Relaxed crystal structures

TiCo2 (P63/mmc), relaxed in r2SCAN:
{"group": "P6_3/mmc", "cell": {"a": 4.733, "c": 15.403}, "sites": [["Ti", "4e", 0, 0, 0.0942], ["Ti", "4f", "1/3", "2/3", 0.1554], ["Co", "4f", "1/3", "2/3", 0.6254], ["Co", "6g", 0.5, 0, 0], ["Co", "6h", 0.836, 0.672, 0.25]]}
